Relaxed point defects in Ru7B3 (P63mc)

Each is one defect in a periodic cell, named by the atoms that it adds and removes. Nearby atoms may have rearranged, and its site needn't be the most stable one. Unless it was free, the lattice is the bulk crystal's, which may come from another functional.

Co in place of one Ru atom (B18CoRu41, net moment 1.9 μB), relaxed in r2SCAN:
60
Lattice="7.4603 0 -4.7026 -3.7302 6.4608 -4.7026 3.7302 6.4608 4.7026" pbc="T T T"
Ru 3.74 4.882 -6.224
Ru 2.363 7.248 -6.23
Ru 5.102 7.239 -6.223
B 1.616 5.23 -5.823
B 3.736 8.905 -5.822
B 5.884 5.217 -5.74
Ru 2.349 2.961 -4.694
Ru 5.147 2.975 -4.7
Ru 0 4.307 -4.69
Co 7.46 4.307 -4.699
Ru -0.009 7.015 -4.694
Ru 6.077 9.407 -4.701
Ru 3.73 10.768 -4.689
Ru 7.462 1.552 -3.864
Ru -2.36 5.667 -3.878
Ru 2.358 5.672 -3.878
Ru 5.073 5.683 -3.864
Ru 3.728 8.037 -3.879
Ru 6.096 12.131 -3.879
B 5.342 1.237 -3.466
B 3.739 4.011 -3.464
B -1.613 7.694 -3.464
B 1.607 7.685 -3.469
B 5.861 7.677 -3.466
B 7.462 10.471 -3.469
Ru 3.725 2.153 -2.336
Ru -1.367 3.516 -2.333
Ru 1.369 3.519 -2.333
Ru 6.077 3.508 -2.343
Ru 8.844 3.509 -2.343
Ru -0.002 5.887 -2.333
Ru 7.46 5.905 -2.343
Ru 0.003 8.61 -2.336
Ru 7.463 8.619 -2.336
Ru 2.336 9.965 -2.347
Ru 5.123 9.962 -2.347
Ru 3.732 12.377 -2.347
Ru 1.362 0.798 -1.521
Ru 3.719 4.884 -1.52
Ru 2.358 7.242 -1.521
Ru 5.096 7.251 -1.527
Ru 9.831 7.259 -1.52
Ru 0.001 11.344 -1.527
B 5.844 5.234 -1.12
B 9.071 5.244 -1.12
B 3.722 8.907 -1.12
B 2.123 11.706 -1.12
B 0.001 2.487 -1.038
B 1.576 5.218 -1.038
Ru 2.311 2.97 0.003
Ru 5.108 2.956 0.002
Ru 0.003 6.977 0.003
Ru 7.466 7.02 0.002
Ru 1.39 9.407 0.009
Ru 2.385 5.686 0.838
Ru 5.097 5.675 0.824
Ru 3.733 8.044 0.825
B 3.718 4.008 1.237
B 1.604 7.678 1.239
B 5.852 7.687 1.234

Co in place of one B atom (B17CoRu42, net moment 2.9 μB), relaxed in r2SCAN:
60
Lattice="7.4603 0 -4.7026 -3.7302 6.4608 -4.7026 3.7302 6.4608 4.7026" pbc="T T T"
Ru 3.739 4.89 -6.218
Ru 2.377 7.233 -6.217
Ru 5.11 7.247 -6.22
B 1.616 5.226 -5.807
B 5.852 5.241 -5.81
B 3.723 8.902 -5.812
Ru 5.107 2.922 -4.732
Ru 2.325 2.96 -4.696
Ru 0.004 4.337 -4.678
Ru 7.442 4.309 -4.685
Ru 0.005 7.025 -4.701
Ru 6.118 9.383 -4.692
Ru 3.897 10.669 -4.561
Ru 7.458 1.571 -3.874
Ru -2.359 5.679 -3.87
Ru 2.356 5.68 -3.866
Ru 3.737 8.036 -3.858
Ru 6.115 12.127 -3.858
Ru 5.126 5.649 -3.838
B 3.736 4.004 -3.5
B -1.611 7.701 -3.462
B 1.611 7.703 -3.48
B 5.882 7.654 -3.477
B 7.488 10.471 -3.45
B 5.322 1.206 -3.431
Ru 6.101 3.374 -2.437
Ru -0.008 5.92 -2.366
Ru 7.587 5.947 -2.433
Ru 2.345 9.975 -2.358
Ru 5.139 9.979 -2.352
Ru 3.703 2.156 -2.335
Ru -1.388 3.511 -2.349
Ru 1.359 3.509 -2.343
Ru 8.849 3.507 -2.311
Ru 0.003 8.625 -2.346
Ru 7.471 8.621 -2.336
Ru 3.742 12.373 -2.347
Ru 3.609 4.842 -1.595
Ru 2.346 7.272 -1.553
Ru 5.062 7.375 -1.575
Ru 1.373 0.817 -1.476
Ru 9.835 7.253 -1.514
Ru -0.001 11.324 -1.468
B -0.006 2.46 -1.1
B 1.584 5.268 -1.103
B 9.066 5.254 -1.095
B 3.703 8.933 -1.082
B 2.125 11.711 -1.123
Co 5.859 5.232 -1.016
Ru 2.342 2.982 -0.001
Ru 5.138 2.973 -0.026
Ru 0.037 7.014 -0.032
Ru 7.459 6.996 -0.02
Ru 1.412 9.417 0.002
Ru 2.361 5.682 0.834
Ru 3.729 8.055 0.854
Ru 5.022 5.729 1.05
B 3.726 4.017 1.234
B 1.616 7.702 1.247
B 5.853 7.701 1.232
